Relaxed surfaces of LiV7O16 (P21/m)

Miller indices refer to the conventional cell with roughly a = 11.9 Å, b = 3.6 Å, c = 12.9 Å, beta = 105.6°. A slab's termination, or an adsorbate's site, needn't be the most stable one. Unless it was free, the lattice is the bulk crystal's, which may come from another functional.

A (001) slab (2 Li, 32 O and 14 V atoms, net moment 8 μB), relaxed in r2SCAN with the first 20 atoms held:
48
Lattice="3.6502 0 0 0 11.9776 0 0 0 25.4081" pbc="T T F"
V 0.913 1.607 11.324
V 2.738 4.006 11.297
V 2.738 7.573 11.338
O 2.738 9.49 11.413
V 0.913 10.021 11.47
O 0.913 3.553 11.558
O 0.913 11.708 11.735
O 2.738 2.006 11.767
O 0.913 7.916 11.792
O 2.738 5.692 11.91
O 0.913 9.875 13.498
O 0.913 1.584 13.642
O 2.738 7.651 13.616
O 2.738 3.859 13.673
O 2.738 0.036 13.85
V 2.738 5.546 13.938
O 0.913 6.077 13.996
V 2.738 1.982 14.085
V 0.913 7.994 14.07
V 0.913 11.561 14.111
O 0.913 11.315 7.086
O 0.913 2.687 7.167
O 2.738 5.888 7.22
O 2.738 9.362 7.544
O 0.913 7.874 7.583
Li 2.738 3.87 7.655
V 0.913 1.193 7.835
O 2.738 0.953 7.909
V 2.738 7.359 7.883
V 0.913 9.838 7.876
O 0.913 10.098 9.525
O 2.738 7.198 9.635
O 0.913 1.465 9.678
O 2.738 4.108 9.698
O 2.738 2.124 15.73
O 0.913 11.459 15.71
O 0.913 8.369 15.773
O 2.738 5.469 15.883
O 0.913 2.636 17.499
V 2.738 5.729 17.532
V 0.913 8.208 17.525
V 2.738 2.397 17.573
O 2.738 7.693 17.825
Li 0.913 11.697 17.753
O 0.913 6.205 17.864
O 2.738 0.902 18.241
O 0.913 9.679 18.188
O 2.738 4.252 18.322

A (110) slab (6 Li, 96 O and 42 V atoms, net moment 24 μB), relaxed in r2SCAN with the first 48 atoms held:
144
Lattice="12.5215 0 0 -3.4335 12.4336 0 0 0 24.317" pbc="T T F"
O 9.63 1.092 10.759
O 3.869 1.122 10.915
O 8.325 7.181 10.874
O 2.113 7.325 10.902
O 2.114 11.156 11.225
O 3.873 5.084 11.25
O 10.208 5.057 11.271
O 8.601 11.149 11.294
Li 12.069 1.061 11.503
V 5.759 1.194 11.499
V 3.947 7.353 11.465
V 10.186 7.367 11.459
O -2.167 8.999 11.649
O 5.96 2.829 11.698
O -0.245 2.962 11.727
O 4.207 9.005 11.684
V -0.399 4.54 11.813
V 5.886 4.712 11.835
V -2.363 10.935 11.752
V 4.092 10.897 11.808
O 7.255 0.502 11.898
O 1.335 0.496 12.002
O 5.747 6.736 11.963
O -0.541 6.911 11.97
O 7.5 4.935 12.347
O 5.625 11.35 12.315
O 1.213 5.11 12.354
O -0.295 11.344 12.419
V 2.868 0.948 12.509
V 1.074 7.134 12.482
V 7.359 7.306 12.504
V 9.323 0.911 12.565
O 2.753 2.841 12.633
O 7.204 8.884 12.59
O 0.999 9.017 12.619
O 9.127 2.847 12.668
V 1.201 10.652 12.818
Li 7.413 10.784 12.814
V 3.013 4.493 12.852
V 9.295 4.478 12.858
O 10.88 0.697 13.023
O 9.273 6.789 13.046
O 4.846 0.69 13.092
O 3.087 6.762 13.067
O 4.847 4.521 13.415
O 11.157 4.665 13.443
O 3.091 10.724 13.402
O -2.67 10.754 13.558
O 9.706 7.49 7.193
O 5.103 1.388 7.319
O 10.709 1.526 7.403
O 3.283 7.634 7.474
O -2.039 11.425 7.456
O 7.873 0.64 7.645
O 0.76 3.565 7.604
O 7.006 3.397 7.813
O 4.998 5.476 7.838
O 3.086 10.993 7.765
Li 0.512 1.595 7.875
O -1.329 5.353 7.88
V -1.322 7.36 7.935
O 5.307 9.474 7.945
V 6.601 1.666 8.024
O 0.622 6.892 7.961
V 5.046 7.535 8.025
O 6.91 6.984 8.156
O -0.813 9.14 8.157
V 4.909 11.076 8.323
V 0.547 4.971 8.359
V 6.83 5.077 8.404
O 2.371 1.276 8.482
V -0.986 10.806 8.491
O 6.46 11.799 8.694
V 2.22 7.382 8.833
O 0.671 11.675 8.767
O 8.658 5.301 8.935
O 2.363 5.389 8.933
V 8.597 7.614 8.924
V 10.497 1.157 8.96
V 3.891 1.305 8.955
O 8.394 9.199 8.981
O 4.003 3.23 9.128
O 1.845 9.218 9.189
V 2.218 10.823 9.24
O 10.184 3.129 9.267
V 4.052 4.868 9.321
Li 8.35 11.111 9.303
V 10.272 4.757 9.357
O 12.052 0.858 9.462
O 6.054 1.16 9.611
O 4.297 7.112 9.638
O 10.442 7.17 9.588
O 4.153 10.968 9.891
O -0.286 4.878 9.988
O 5.997 4.861 9.955
O -1.65 10.964 10.07
O 8.609 0.882 14.247
O 7.246 6.967 14.329
O 2.807 0.878 14.426
O 0.963 6.985 14.362
O 2.663 4.734 14.679
O 9.04 4.676 14.729
O 0.906 10.686 14.706
O 7.429 10.987 14.855
Li 11.132 0.735 15.014
V 2.908 6.978 14.996
V 9.21 7.089 14.96
V 4.742 1.023 15.077
O 5.114 2.628 15.128
O 9.297 8.716 15.05
O 2.957 8.616 15.189
O 11.087 2.646 15.336
V 10.884 4.232 15.393
O -1.699 6.545 15.382
O 4.597 6.457 15.384
V 3.069 10.541 15.362
V 8.985 10.688 15.357
V 4.74 4.464 15.484
O 0.5 0.047 15.623
O 6.289 0.171 15.55
V 7.946 1.04 15.826
O 4.589 10.569 15.835
V 0.13 6.769 15.913
V 2.051 0.77 15.994
V 6.413 6.875 15.958
O 7.772 2.706 16.16
O 0.05 4.862 16.161
V 1.914 4.31 16.292
V 0.359 10.18 16.293
O 1.653 2.372 16.372
V 8.282 4.486 16.382
O 6.337 4.953 16.356
O 8.289 6.493 16.437
Li 6.447 10.25 16.442
O 1.962 6.37 16.479
O -0.046 8.449 16.504
O 3.874 0.853 16.552
O 6.2 8.28 16.713
O -0.913 11.206 16.672
O 3.676 4.212 16.843
O 8.999 0.421 16.861
O 8.772 10.32 16.914
O 1.857 10.458 16.998
O 9.775 4.356 17.124

A (10-1) slab (4 Li, 64 O and 28 V atoms, net moment 16 μB), relaxed in r2SCAN with the first 48 atoms held:
96
Lattice="3.6502 0 0 0 14.962 0 0 0 33.5416" pbc="T T F"
V 0.913 5.372 12.43
V 2.738 12.959 12.356
O 2.738 4.782 12.512
O 0.913 12.432 12.479
O 0.913 9.916 12.931
O 2.738 2.164 12.978
O 2.738 14.441 13.104
O 0.913 6.829 13.205
O 0.913 4.086 13.91
O 2.738 11.752 13.923
V 2.738 0.998 14.227
O 2.738 8.428 14.25
V 0.913 11.445 14.308
V 2.738 4.049 14.432
V 0.913 8.32 14.462
O 0.913 0.653 14.633
O 0.913 10.138 15.358
O 2.738 2.596 15.484
O 2.738 5.266 15.451
O 0.913 12.947 15.47
O 0.913 7.552 15.907
O 2.738 0.085 16.149
V 0.913 14.478 16.179
Li 2.738 6.972 16.343
Li 0.913 9.522 17.198
O 0.913 1.447 17.392
V 2.738 2.015 17.363
O 2.738 8.942 17.635
O 2.738 3.546 18.071
O 0.913 11.228 18.09
O 0.913 13.898 18.058
O 2.738 6.356 18.184
O 2.738 0.878 18.908
V 2.738 8.174 19.08
V 0.913 12.445 19.11
V 2.738 5.049 19.234
V 0.913 0.534 19.315
O 0.913 8.066 19.291
O 0.913 4.742 19.618
O 2.738 12.407 19.632
O 2.738 9.664 20.337
O 0.913 2.053 20.438
O 2.738 6.578 20.611
O 0.913 14.33 20.564
O 0.913 11.712 21.03
O 2.738 4.062 21.063
V 2.738 11.122 21.111
V 0.913 3.534 21.186
O 0.913 8.422 7.402
Li 0.913 1.26 7.5
O 2.738 0.755 7.585
V 2.738 8.789 7.643
O 0.913 3.036 8.047
O 0.913 5.66 8.239
O 2.738 10.392 8.185
O 2.738 13.119 8.243
O 2.738 7.538 9.018
V 2.738 14.904 9.013
V 0.913 4.199 9.146
O 0.913 14.846 9.204
V 2.738 11.853 9.332
V 0.913 7.156 9.383
O 2.738 4.131 9.691
O 0.913 11.542 9.728
O 2.738 1.4 10.368
O 0.913 8.824 10.477
O 0.913 6.12 10.717
O 2.738 13.352 10.697
O 0.913 3.457 11.092
V 2.738 2.844 11.162
O 2.738 10.816 11.165
V 0.913 10.271 11.264
V 2.738 6.223 22.277
O 0.913 5.677 22.377
O 2.738 13.037 22.449
V 0.913 13.65 22.379
O 0.913 3.142 22.845
O 2.738 10.374 22.825
O 2.738 7.67 23.065
O 0.913 0.132 23.173
O 2.738 4.952 23.814
O 0.913 12.363 23.85
V 0.913 4.641 24.21
V 2.738 9.338 24.158
O 2.738 1.648 24.337
V 2.738 12.295 24.396
V 0.913 1.59 24.529
O 0.913 8.955 24.524
O 0.913 3.375 25.299
O 2.738 10.833 25.302
O 0.913 6.102 25.356
O 2.738 13.457 25.495
V 0.913 7.705 25.898
Li 2.738 0.272 26.041
O 0.913 0.777 25.957
O 2.738 8.072 26.14

A (100) slab (4 Li, 64 O and 28 V atoms, net moment 16 μB), relaxed in r2SCAN with the first 36 atoms held:
96
Lattice="7.3003 0 0 0 12.8989 0 0 0 26.0646" pbc="T T F"
O 0.913 8.039 11.007
O 4.563 8.039 11.007
O 2.738 9.979 11.086
O 6.388 9.979 11.086
V 2.738 1.729 11.17
V 6.388 1.729 11.17
O 0.913 1.823 11.388
O 4.563 1.823 11.388
V 2.738 8.416 11.37
V 6.388 8.416 11.37
O 2.738 6.093 11.889
O 6.388 6.093 11.889
O 2.738 12.776 11.995
O 6.388 12.776 11.995
O 2.738 8.296 13.159
O 6.388 8.296 13.159
O 2.738 1.886 13.376
O 6.388 1.886 13.376
V 2.738 6.308 13.584
V 6.388 6.308 13.584
V 2.738 12.748 13.671
V 6.388 12.748 13.671
O 2.738 4.473 14.035
O 6.388 4.473 14.035
O 0.913 6.401 14.109
O 4.563 6.401 14.109
O 2.738 10.894 14.083
O 6.388 10.894 14.083
O 0.913 12.848 14.153
O 4.563 12.848 14.153
V 2.738 2.951 14.695
V 6.388 2.951 14.695
V 2.738 9.37 14.807
V 6.388 9.37 14.807
O 0.913 2.709 15.18
O 4.563 2.709 15.18
O 4.563 4.403 6.302
O 4.563 12.769 7.045
O 4.563 6.808 7.473
O 2.552 11.125 7.523
O 6.573 11.125 7.523
O 0.913 6.6 7.608
V 4.563 5.113 7.71
O 0.913 3.041 7.76
V 4.563 11.376 7.841
V 0.913 4.628 8.073
V 0.913 10.912 8.116
O 4.563 9.335 8.346
O 2.861 4.752 8.391
O 6.264 4.752 8.391
O 0.913 9.15 8.409
Li 4.563 0.905 8.848
Li 0.913 1.508 8.927
V 0.913 7.55 8.989
V 4.563 7.839 9.023
O 4.563 11.879 9.414
O 2.708 7.443 9.548
O 6.417 7.443 9.548
O 2.739 1.199 9.599
O 6.386 1.199 9.599
O 0.913 11.703 9.551
O 0.913 5.355 9.843
O 4.563 5.595 9.925
V 2.813 5.128 10.283
V 6.312 5.128 10.283
Li 2.742 11.752 10.362
Li 6.383 11.752 10.362
O 2.783 3.624 10.951
O 6.342 3.624 10.951
O 0.913 9.068 15.227
O 4.563 9.061 15.233
O 2.74 7.22 15.548
O 6.386 7.22 15.548
O 2.747 0.52 15.658
O 6.378 0.52 15.658
V 0.913 6.787 16.016
V 4.563 6.791 16.023
V 0.913 0.27 16.185
V 4.563 0.261 16.211
O 2.739 9.856 16.647
O 6.386 9.856 16.647
O 2.71 3.303 16.703
O 6.416 3.303 16.703
O 0.913 5.305 16.687
O 4.563 5.295 16.725
O 0.913 11.702 16.946
V 4.563 3.315 17.008
V 0.913 9.619 17.017
V 4.563 9.616 17.023
O 4.563 11.703 16.987
V 0.913 3.315 17.284
O 0.913 1.4 17.437
O 4.563 1.421 17.445
O 0.913 8.056 17.606
O 4.563 8.058 17.619
O 0.913 3.652 18.821

A (310) slab (8 Li, 128 O and 56 V atoms, net moment 32 μB), relaxed in r2SCAN with the first 88 atoms held:
192
Lattice="12.8989 0 0 3.3331 15.883 0 0 0 26.2278" pbc="T T F"
O 6.093 4.777 10.9
O 7.936 12.703 10.915
O 7.203 9.92 11.044
O 13.523 9.981 10.987
O 14.409 15.244 11.016
O 5.49 1.93 11.091
O 11.79 1.875 11.143
O 14.346 12.546 11.065
V 9.924 12.395 11.208
V 8.416 4.401 11.258
V 3.484 12.332 11.268
V 1.729 4.256 11.396
V 7.723 1.479 11.52
O 9.979 4.195 11.454
V 9.37 9.407 11.532
O 11.759 12.069 11.519
Li 1.144 1.375 11.618
O 3.648 4.008 11.633
V 2.951 9.326 11.609
O 5.338 12.033 11.552
O 9.251 1.026 11.951
Li 11.755 3.658 11.965
O 10.894 8.883 12.032
V 13.281 11.59 11.974
O 2.92 0.838 12.13
V 5.176 3.554 12.064
O 4.473 8.847 12.065
V 6.862 11.509 12.051
V 11.17 0.778 12.187
V 4.482 0.633 12.325
V 12.748 8.584 12.316
O 1.109 3.159 12.441
V 6.308 8.521 12.376
O 7.409 3.103 12.493
O 1.886 8.37 12.519
O 9.029 10.996 12.54
O 1.823 5.672 12.568
O 2.709 10.936 12.597
O 6.806 0.256 12.684
O 8.296 8.214 12.669
O 0.123 0.18 12.756
O 8.039 5.397 12.83
O 3.384 13.241 12.922
O 9.831 13.273 12.892
O 6.401 10.16 13.335
O 12.848 10.191 13.306
O 4.86 2.153 13.398
O 6.093 7.294 13.544
O 12.776 7.37 13.472
O 13.523 12.497 13.631
O 7.936 15.219 13.559
O 11.076 1.878 13.66
O 5.49 4.446 13.735
O 7.203 12.437 13.688
O 14.346 15.062 13.709
O 11.79 4.391 13.787
V 8.416 6.917 13.902
V 3.484 14.849 13.912
V 9.924 14.912 13.852
V 1.729 6.772 14.04
O 9.979 6.711 14.098
V 7.723 3.995 14.164
V 9.37 11.924 14.176
O 5.338 14.55 14.196
O 11.759 14.585 14.163
Li 1.144 3.892 14.262
O 3.648 6.524 14.276
V 2.951 11.843 14.253
O 9.251 3.542 14.595
Li 11.755 6.174 14.609
V 13.281 14.107 14.618
V 5.176 6.071 14.708
O 4.473 11.364 14.709
O 10.894 11.399 14.676
V 6.862 14.026 14.695
V 11.17 3.294 14.831
O 2.92 3.355 14.773
V 4.482 3.149 14.969
V 6.308 11.038 15.02
V 12.748 11.101 14.96
O 7.409 5.62 15.137
O 14.008 5.675 15.085
O 1.823 8.189 15.212
O 14.784 10.887 15.163
O 9.029 13.512 15.184
O 15.607 13.452 15.241
O 6.806 2.773 15.328
O 8.296 10.73 15.312
O 1.562 2.273 7.364
O 8.023 2.765 7.497
O 3.807 11.081 7.521
O 3.33 8.226 7.6
O 11.657 15.855 7.643
O 9.956 8.194 7.718
O 9.12 10.719 7.707
O 13.03 7.802 8.233
O 7.298 7.186 8.446
V 3.541 9.908 8.516
O 14.482 10 8.489
O 14.899 14.905 8.467
O 9.035 15.173 8.453
V 8.582 1.761 8.597
O 10.21 1.787 8.637
V 9.993 9.758 8.602
O 11.787 10.127 8.642
O 3.987 1.539 8.687
V 2.142 1.913 8.794
O 1.759 6.029 8.818
V 9.25 6.906 8.768
V 3.126 7.036 8.821
O 5.446 9.418 8.848
V 10.993 14.881 8.815
O 6.604 13.873 8.868
O 4.615 6.141 8.99
Li 11.923 0.961 9.062
O 11.1 6.151 9.134
Li 4.706 14.619 9.082
V 13.167 9.238 9.166
O 1.215 0.651 9.464
V 5.301 0.817 9.474
V 12.735 6.364 9.489
V 6.848 8.766 9.481
O 12.557 14.077 9.48
V 8.033 13.962 9.604
V 6.318 6.001 9.671
O 9.986 13.347 9.68
O 7.309 0.567 9.818
O 8.928 8.549 9.81
V 14.269 14.151 9.756
O 1.979 3.272 9.879
O 8.339 5.615 9.989
O 2.893 8.141 10.111
O 3.473 13.475 10.061
O 8.106 2.806 10.203
O 3.41 10.663 10.241
O 9.843 10.695 10.287
O 13.091 5.038 10.596
O 12.795 7.724 10.595
O 6.317 7.542 10.725
O 8.01 15.467 10.694
O 6.582 0.007 15.502
O 8.222 7.966 15.534
O 12.706 2.512 15.631
O 3.437 15.708 15.633
O 6.389 12.737 15.941
O 4.793 4.744 16.025
O 12.822 12.77 15.987
O 13.339 15.291 16.117
O 4.56 1.934 16.239
O 12.758 9.958 16.167
O 10.92 4.278 16.349
O 5.59 6.983 16.409
O 7.304 14.884 16.418
V 1.963 9.282 16.472
O 6.246 10.085 16.548
V 6.58 1.549 16.557
V 8.199 9.47 16.624
V 13.062 1.186 16.738
O 3.675 9.356 16.748
V 9.384 14.667 16.747
V 7.598 6.733 16.753
O 11.684 6.899 16.764
O 1.799 1.399 17.094
Li 11.526 8.814 17.146
V 3.065 14.195 17.062
O 8.284 1.409 17.238
Li 13.875 6.589 17.166
V 9.773 0.514 17.406
O 11.14 1.521 17.409
V 10.757 5.637 17.433
V 5.239 8.551 17.413
O 9.628 9.56 17.36
O 10.786 14.015 17.38
V 3.649 0.644 17.46
O 8.912 6.011 17.541
O 2.689 5.762 17.59
V 4.316 5.788 17.631
O 4.445 13.305 17.586
V 6.239 13.675 17.625
O 14.649 13.432 17.739
V 12.691 13.524 17.712
O 5.601 0.364 17.782
O 7.197 8.26 17.774
O 14.232 8.528 17.76
O 16.101 15.631 17.994
O 7.112 12.713 18.521
O 6.276 15.238 18.509
O 4.575 7.578 18.585
O 12.902 15.206 18.628
O 4.876 4.784 18.731
O 12.425 12.352 18.707
O 11.337 5.276 18.864

A (210) slab (8 Li, 128 O and 56 V atoms, net moment 32 μB), relaxed in r2SCAN with the first 89 atoms held:
192
Lattice="12.8989 0 0 3.3331 13.6253 0 0 0 28.512" pbc="T T F"
V 7.723 0.99 11.602
O 6.093 4.346 11.634
O 12.776 4.435 11.578
Li 1.144 0.87 11.679
O 9.251 0.462 11.938
V 8.416 3.908 11.913
V 1.729 3.738 12.02
O 6.401 7.199 11.986
O 12.848 7.235 11.963
O 2.92 0.244 12.076
V 11.17 0.173 12.121
O 9.979 3.668 12.065
V 4.482 0.004 12.228
O 3.648 3.449 12.203
O 3.384 10.302 12.178
O 9.831 10.338 12.155
V 5.176 2.921 12.539
Li 11.755 3.042 12.462
O 10.139 13.191 12.507
O 3.456 13.102 12.563
O 13.523 9.434 12.729
O 1.109 2.46 12.832
O 7.203 9.364 12.773
O 7.409 2.395 12.872
V 2.951 8.671 13.213
V 9.37 8.766 13.153
O 7.936 12.118 13.187
O 14.346 11.935 13.303
O 1.823 4.901 13.444
V 9.924 11.76 13.415
O 10.894 8.154 13.541
V 3.484 11.686 13.461
O 4.86 1.288 13.575
O 8.039 4.579 13.648
O 4.473 8.113 13.567
O 5.338 11.338 13.682
O 11.759 11.379 13.656
O 11.076 0.966 13.779
V 6.308 7.733 13.808
V 12.748 7.806 13.762
O 1.886 7.557 13.92
O 8.296 7.374 14.036
V 13.281 10.821 14.01
V 6.862 10.727 14.07
O 11.79 3.408 14.392
O 5.49 3.472 14.351
O 9.029 10.128 14.45
O 2.709 10.058 14.494
V 7.723 2.946 14.684
O 6.093 6.302 14.716
O 12.776 6.391 14.66
Li 1.144 2.826 14.761
O 9.251 2.418 15.02
V 8.416 5.863 14.995
O 12.848 9.191 15.045
O 9.979 5.623 15.147
V 1.729 5.694 15.102
O 6.401 9.154 15.068
V 11.17 2.129 15.203
O 2.92 2.2 15.158
O 9.831 12.294 15.237
V 4.482 1.96 15.31
O 3.648 5.405 15.285
O 3.384 12.257 15.26
Li 11.755 4.997 15.544
O 13.022 1.432 15.645
O 6.806 1.521 15.589
V 5.176 4.877 15.621
O 13.523 11.39 15.811
O 1.109 4.415 15.914
O 7.203 11.32 15.855
O 7.409 4.351 15.954
V 9.37 10.721 16.235
O 4.602 0.449 16.269
V 2.951 10.627 16.295
O 11.013 0.266 16.385
V 0.151 0.017 16.543
V 6.591 0.09 16.497
O 1.823 6.856 16.526
O 4.473 10.069 16.649
O 10.894 10.11 16.623
O 4.86 3.244 16.657
O 8.039 6.535 16.73
O 11.759 13.335 16.738
V 12.748 9.762 16.844
O 5.338 13.294 16.764
O 11.076 2.922 16.861
V 6.308 9.689 16.89
O 14.784 9.513 17.002
O 8.29 0.15 7.515
O 1.522 2.66 7.672
O 8.18 2.967 7.86
O 14.52 12.06 7.973
O 6.599 11.573 8.249
O 8.932 13.054 8.174
V 10.821 12.717 8.504
Li 4.836 12.39 8.607
O 3.904 1.598 8.826
V 8.602 1.754 8.794
O 10.222 1.632 8.891
O 9.856 10.956 8.938
V 2.06 1.929 8.973
O 3.184 8.114 9.05
O 9.777 8.185 9.076
V 7.992 11.589 9.06
O 1.132 0.53 9.282
Li 11.911 0.766 9.403
O 3.827 11.011 9.432
V 13.921 11.673 9.398
O 12.224 11.909 9.418
V 5.206 0.726 9.479
O 7.207 0.491 9.729
O 7.261 7.227 9.748
O 13.222 7.54 9.65
V 9.294 6.864 10.068
O 7.895 10.023 10.129
O 14.368 9.983 10.079
V 3.011 6.843 10.15
V 9.855 9.654 10.24
O 1.759 5.642 10.329
O 11.043 6.044 10.286
O 4.555 6.115 10.295
V 3.494 9.701 10.285
O 1.875 2.949 10.372
O 7.954 12.876 10.423
O 8.122 2.548 10.571
O 5.34 9.188 10.56
O 11.703 9.456 10.561
O 14.57 12.754 10.552
V 6.323 5.852 10.742
V 12.683 5.96 10.743
O 8.309 5.317 10.846
V 13.193 8.795 10.803
V 6.882 8.704 10.918
O 11.843 1.442 11.325
O 5.452 1.46 11.258
O 9.057 8.042 11.43
O 2.736 7.973 11.474
O 8.279 9.303 17.07
V 6.87 12.685 17.124
V 13.275 12.784 17.078
O 5.42 5.542 17.369
O 9.071 12.149 17.544
O 11.897 5.465 17.618
O 15.625 12.01 17.596
V 7.656 4.895 17.841
O 12.783 8.437 17.849
O 9.201 4.433 18.014
Li 13.909 4.822 18.04
V 1.944 7.658 17.996
V 8.181 7.752 18.038
O 6.416 11.175 18.121
O 2.885 4.266 18.21
O 6.256 8.405 18.196
O 12.827 11.223 18.189
O 6.574 0.79 18.302
V 11.2 4.126 18.336
O 0.133 0.501 18.41
V 4.446 4.04 18.41
O 3.657 7.657 18.354
Li 11.564 7.082 18.648
O 6.734 3.645 18.713
V 5.256 6.766 18.726
O 9.633 7.691 18.729
O 10.006 0.052 18.779
O 12.8 3.145 18.873
O 7.259 6.329 18.997
O 7.307 13.219 18.982
O 14.197 6.648 19.083
V 9.398 12.965 19.277
O 4.537 2.585 19.432
V 3.095 12.384 19.53
V 13.077 1.666 19.716
V 6.558 2.083 19.676
O 4.75 5.488 19.728
O 10.856 4.545 19.849
O 10.814 12.219 19.775
O 4.478 11.399 19.859
V 6.262 11.798 19.948
O 14.647 11.527 20.039
V 12.71 11.654 20.006
V 9.788 0.904 20.24
O 1.806 1.808 20.158
O 8.307 1.832 20.228
V 3.637 1.018 20.303
O 11.207 1.825 20.453
O 5.583 0.676 20.595
O 7.154 10.705 20.657
O 16.148 13.588 20.712
O 12.415 10.325 20.768
O 6.281 13.171 21.105
O 12.898 13.125 21.219

A (011) slab (6 Li, 96 O and 42 V atoms, net moment 24 μB), relaxed in r2SCAN with the first 52 atoms held:
144
Lattice="11.9776 0 0 -3.5894 12.916 0 0 0 25.1014" pbc="T T F"
O 0.579 3.335 10.831
O 3.712 3.292 10.819
O 4.676 9.624 10.781
O 7.81 9.581 10.769
V 0.417 4.85 11.278
V 3.984 4.889 11.289
O 5.901 4.961 11.31
O -1.401 11.446 11.318
V 4.556 11.442 11.317
Li 8.027 11.416 11.309
O 10.394 5.301 11.41
O 2.488 11.642 11.376
O 2.102 5.439 11.451
O 6.158 11.916 11.457
O 7.862 0.481 11.893
O 0.269 7.129 11.949
O 4.061 7.075 11.933
O 11.652 0.759 11.975
V 10.025 0.926 12.024
O 4.323 0.995 12.044
O 8.425 7.299 11.999
V 1.957 7.384 12.024
V 6.298 1.111 12.079
V -1.607 7.524 12.065
O 6.509 2.69 12.544
O -1.431 9.099 12.529
O 9.82 2.786 12.572
O 1.879 9.195 12.558
V 9.995 4.36 13.036
V 2.09 10.774 13.023
V 6.431 4.501 13.077
O -0.036 4.585 13.102
O 4.065 10.89 13.057
V -1.636 10.958 13.077
O 8.714 11.125 13.126
O 4.327 4.809 13.168
O 8.119 4.755 13.152
O 0.526 11.403 13.208
O -1.359 12.884 13.645
O 5.9 0.242 13.725
O 6.286 6.446 13.65
O 9.972 6.584 13.691
V 3.832 0.442 13.784
O 9.789 0.438 13.783
Li 0.361 0.469 13.792
O 2.487 6.923 13.791
V 4.405 6.995 13.812
V 7.971 7.034 13.824
O 0.579 2.303 14.333
O 3.712 2.261 14.32
O 7.81 8.549 14.27
O 4.676 8.592 14.283
O 0.231 5.111 6.644
O 4.411 11.851 6.617
O 6.972 1.705 7.431
O 5.674 6.017 7.599
Li 0.336 0.133 7.836
O 9.284 0.9 7.796
V 0.31 6.133 7.841
O 2.19 6.48 7.787
V 4.127 12.84 7.802
V 4.075 6.415 7.933
O -1.557 6.584 7.917
O 0.359 8.095 7.895
O -1.407 12.506 7.909
O 2.256 12.584 7.952
O 3.988 8.208 8.347
O -0.265 1.815 8.496
O 4.173 1.989 8.495
O 8.491 8.402 8.529
V 5.862 2.183 8.631
V 2.029 8.35 8.603
V -1.698 8.428 8.553
V 10.111 2.106 8.745
O 9.774 3.815 8.723
O 6.175 3.808 8.93
O -1.306 10.05 8.934
O 1.831 10.16 8.965
V 9.963 5.513 9.437
V -1.622 11.845 9.386
O 4.078 11.982 9.443
O 0.084 5.484 9.489
V 6.375 5.559 9.483
O 8.063 5.73 9.52
V 2.036 11.758 9.45
O -3.271 12.033 9.517
O 4.257 5.93 9.673
O 0.489 12.41 9.794
O 6.268 7.502 10.08
O 2.155 0.983 10.221
O 5.976 1.352 10.205
O -1.99 7.596 10.201
V 3.726 1.419 10.296
Li 0.396 1.518 10.323
O 9.736 1.585 10.333
O 2.392 7.945 10.271
V 4.416 8.049 10.307
V 7.96 8.09 10.255
V 0.429 3.795 14.846
V 3.973 3.835 14.795
O 5.996 3.939 14.83
O -1.347 10.299 14.769
Li 7.992 10.366 14.778
V 4.663 10.466 14.805
O 10.379 4.289 14.901
O 2.412 10.532 14.896
O 6.233 10.902 14.88
O 2.121 4.382 15.021
O 4.31 12.391 15.308
O 4.131 5.955 15.429
O 0.325 6.154 15.582
V 2.013 6.325 15.618
O 8.304 6.4 15.612
O 8.069 12.767 15.584
V 10.01 0.039 15.716
V 6.352 0.126 15.651
V -1.575 6.371 15.665
O 0.721 12.818 15.658
O 6.557 1.725 16.136
O 9.694 1.834 16.167
O 2.213 8.076 16.171
O -1.386 8.069 16.379
V -1.723 9.779 16.356
V 6.359 3.534 16.499
V 10.086 3.456 16.549
V 2.526 9.701 16.471
O -0.102 3.482 16.572
O 4.215 9.896 16.606
O 8.654 10.069 16.605
O 4.4 3.677 16.754
O 2.542 12.217 17.15
O 8.029 3.789 17.206
O 9.946 5.3 17.184
V 4.313 5.469 17.168
O 6.205 12.294 17.192
O 6.198 5.404 17.314
V 8.079 5.751 17.26
O -0.896 10.985 17.305
Li 8.052 11.751 17.266
V 0.672 11.96 17.299
O 2.714 5.867 17.502
O 1.416 10.179 17.67
O 3.977 0.033 18.484
O 8.157 6.773 18.457
